Relaxed structures: Fm-3m Au(111) on Cmcm HfGe2(001)

12 cells of Au(111) on 3 of HfGe2(001), with [3-2-1] along [1-10]; the film is strained by +1.4% and −5.0% in the plane and +2.3% along its normal. The learned potential PET-MAD placed the film on the substrate, for up to three pairs of terminations. DFT then relaxed up to 6 Å on each side of the interface, with the rest of the substrate held and the rest of the film rigid, and the same atoms of each slab alone.

The interface (Au60Ge42Hf21), relaxed in r2SCAN+rVV10:
123
Lattice="-1.8899 7.4689 0 -11.3392 0 0 0 0 38.4" pbc="T T F"
Ge -11.334 6.939 7.434
Ge -7.555 6.939 7.434
Ge -3.775 6.939 7.434
Ge -9.442 3.709 7.556
Ge -5.662 3.709 7.556
Ge -1.883 3.709 7.556
Hf -11.338 1.534 7.782
Hf -7.559 1.534 7.782
Hf -3.779 1.534 7.782
Ge -11.334 3.776 9.351
Ge -7.555 3.776 9.351
Ge -3.775 3.776 9.351
Hf -9.447 5.936 9.393
Hf -5.668 5.936 9.393
Hf -1.888 5.936 9.393
Ge -9.449 0.824 9.566
Ge -5.669 0.824 9.566
Ge -1.889 0.824 9.566
Ge -9.446 3.758 11.338
Ge -5.667 3.758 11.338
Ge -1.887 3.758 11.338
Hf -11.339 1.617 11.391
Hf -7.56 1.617 11.391
Hf -3.78 1.617 11.391
Ge -11.338 6.529 11.37
Ge -7.559 6.529 11.37
Ge -3.779 6.529 11.37
Ge -9.449 0.885 13.233
Ge -5.67 0.885 13.233
Ge -1.89 0.885 13.233
Ge -11.339 3.739 13.233
Ge -7.559 3.739 13.233
Ge -3.78 3.739 13.233
Hf -9.449 5.888 13.233
Hf -5.67 5.888 13.233
Hf -1.89 5.888 13.233
Hf -11.335 1.59 15.085
Hf -7.56 1.586 15.094
Hf -3.779 1.589 15.084
Ge -5.662 3.726 15.137
Ge -1.889 3.733 15.131
Ge -11.341 6.603 15.131
Ge -7.566 6.59 15.122
Ge -3.776 6.577 15.123
Ge -9.449 3.736 15.156
Ge -5.666 0.883 16.942
Ge -1.886 0.888 16.911
Ge -9.46 0.912 16.963
Ge -3.773 3.745 17.027
Ge -11.373 3.757 17.044
Ge -7.539 3.751 17.046
Hf -9.46 5.926 17.04
Hf -5.675 5.899 17.015
Hf -1.884 5.91 17.036
Hf -3.75 1.482 18.733
Hf -11.393 1.508 18.767
Hf -7.542 1.518 18.771
Ge -9.465 3.743 18.76
Ge -5.625 3.686 18.868
Ge -1.923 3.685 18.898
Ge -7.571 6.702 18.936
Ge -3.789 6.662 18.887
Ge -11.356 6.754 18.982
Au -2.076 0.492 21.026
Au -5.227 5.369 20.963
Au -2.387 5.352 20.969
Au -4.965 0.441 21.119
Au -9.321 2.848 21.084
Au -10.555 0.346 21.215
Au -6.556 2.892 21.18
Au -3.679 2.917 21.213
Au -0.764 2.927 21.198
Au -10.858 5.365 21.2
Au -8.044 5.367 21.221
Au -7.761 0.376 21.348
Au -5.362 7.007 23.477
Au -2.547 7.003 23.541
Au -10.736 2.029 23.591
Au -5.049 2.03 23.611
Au -2.227 2.015 23.6
Au -7.902 2.062 23.632
Au -12.344 4.527 23.595
Au -9.474 4.508 23.601
Au -6.602 4.533 23.6
Au -3.807 4.549 23.578
Au -11.048 6.992 23.682
Au -8.188 6.997 23.659
Au -9.309 1.188 26
Au -6.474 1.188 26
Au -3.639 1.188 26
Au -0.804 1.188 26
Au -10.883 3.677 26
Au -8.049 3.677 26
Au -5.214 3.677 26
Au -2.379 3.677 26
Au -12.458 6.167 26
Au -9.624 6.167 26
Au -6.789 6.167 26
Au -3.954 6.167 26
Au -10.679 0.361 28.433
Au -7.844 0.361 28.433
Au -5.009 0.361 28.433
Au -2.174 0.361 28.433
Au -9.419 2.851 28.433
Au -6.584 2.851 28.433
Au -3.749 2.851 28.433
Au -0.914 2.851 28.433
Au -10.994 5.341 28.433
Au -8.159 5.341 28.433
Au -5.324 5.341 28.433
Au -2.489 5.341 28.433
Au -10.796 2.014 30.93
Au -7.961 2.014 30.93
Au -5.127 2.014 30.93
Au -2.292 2.014 30.93
Au -12.371 4.504 30.93
Au -9.536 4.504 30.93
Au -6.701 4.504 30.93
Au -3.867 4.504 30.93
Au -11.111 6.994 30.93
Au -8.276 6.994 30.93
Au -5.442 6.994 30.93
Au -2.607 6.994 30.93

The strained slab of Fm-3m Au(111) alone (Au60), relaxed in r2SCAN+rVV10:
60
Lattice="-1.8899 7.4689 0 -11.3392 0 0 0 0 23.04" pbc="T T F"
Au -10.559 0.363 6.679
Au -7.724 0.364 6.679
Au -4.889 0.363 6.679
Au -2.054 0.364 6.68
Au -9.299 2.853 6.679
Au -6.464 2.854 6.68
Au -3.629 2.853 6.679
Au -0.794 2.854 6.679
Au -10.874 5.343 6.679
Au -8.039 5.343 6.68
Au -5.204 5.343 6.68
Au -2.369 5.343 6.679
Au -10.722 2.021 9.129
Au -7.887 2.021 9.129
Au -5.052 2.021 9.129
Au -2.217 2.021 9.129
Au -12.297 4.511 9.129
Au -9.462 4.51 9.129
Au -6.627 4.51 9.129
Au -3.792 4.51 9.129
Au -11.037 7 9.129
Au -8.202 7 9.129
Au -5.367 7 9.129
Au -2.532 7 9.129
Au -9.284 1.178 11.523
Au -6.45 1.178 11.523
Au -3.615 1.178 11.523
Au -0.78 1.178 11.523
Au -10.859 3.667 11.523
Au -8.024 3.667 11.523
Au -5.19 3.667 11.523
Au -2.355 3.667 11.523
Au -12.434 6.157 11.523
Au -9.599 6.157 11.523
Au -6.765 6.157 11.523
Au -3.93 6.157 11.523
Au -10.655 0.351 13.955
Au -7.82 0.351 13.955
Au -4.985 0.351 13.955
Au -2.15 0.351 13.955
Au -9.395 2.841 13.955
Au -6.56 2.841 13.955
Au -3.725 2.841 13.955
Au -0.89 2.841 13.955
Au -10.97 5.331 13.955
Au -8.135 5.331 13.955
Au -5.3 5.331 13.955
Au -2.465 5.331 13.955
Au -10.772 2.005 16.453
Au -7.937 2.005 16.453
Au -5.102 2.005 16.453
Au -2.268 2.005 16.453
Au -12.347 4.494 16.453
Au -9.512 4.494 16.453
Au -6.677 4.494 16.453
Au -3.842 4.494 16.453
Au -11.087 6.984 16.453
Au -8.252 6.984 16.453
Au -5.417 6.984 16.453
Au -2.583 6.984 16.453
